Cubic BaPbSO6 from first principles

The formula and the starting structure were drawn at random, so another structure may well be more stable.

How was it computed?
We optimised the atoms and lattice with plane-wave PBE in VASP, keeping the symmetry. For comparison we relaxed it with the machine-learned potential MACE-MPA-0, r2SCAN (VASP) and PBEsol (Quantum ESPRESSO).

Computing times, on virtual CPUs of a shared server
Method | k-points | One run
PBE (VASP) | 6×6×6 | not given
PBEsol (Quantum ESPRESSO) | 6×6×6 | 2.1 min on 2 CPUs
r2SCAN (VASP) | 6×6×6 | not given
MACE-MPA-0 | n/a | under 1 s on 1 CPU
One run is the wall time to compute the 9-atom cell from scratch, at fixed geometry with those k-points, plus any analysis of its bands, orbitals and charges, which differs between methods.

The density of states is a broadened average over interpolated bands, and can be 20% or more from the value at the Fermi level itself. The formation energy's elemental references include the S8 molecule.

Where are the atoms?
The crystal is cubic, F-43m (No. 216), with a = 8.290 Å. Its sites are O 24f (0, 0, 0.200); S 4a (0, 0, 0); Ba 4c (1/4, 1/4, 1/4); Pb 4b (0, 0, 1/2).

What does the calculation predict?
Property | PBE | MACE-MPA-0 | r2SCAN | PBEsol
Formation energy (eV/atom) | −1.076 | −1.249 | n/a | −1.151
Volume per atom (Å³) | 15.82 | 16.76 | 15.41 | 15.22
Bulk modulus (GPa) | 84 | 32 | n/a | n/a
Density of states at E_F (states/eV per atom) | 1.32 | n/a | 1.30 | 1.27
Shear modulus (GPa) | 26 | 14 | n/a | n/a
Debye temperature from elasticity (K) | 291 | 215 | n/a | n/a
Highest phonon at Γ (cm⁻¹) | 723 | 645 | 766 | n/a

It has no band gap in PBE, and the states at the Fermi level are mainly O p. Local-orbital LDA in the program SIESTA disagrees on the bulk modulus, giving 113 GPa.

What is known of its stability?
At 0 K, PBE finds no imaginary vibration at the zone centre, though local-orbital LDA in the program SIESTA finds it unstable, with imaginary vibration at the zone centre (down to 66i cm⁻¹).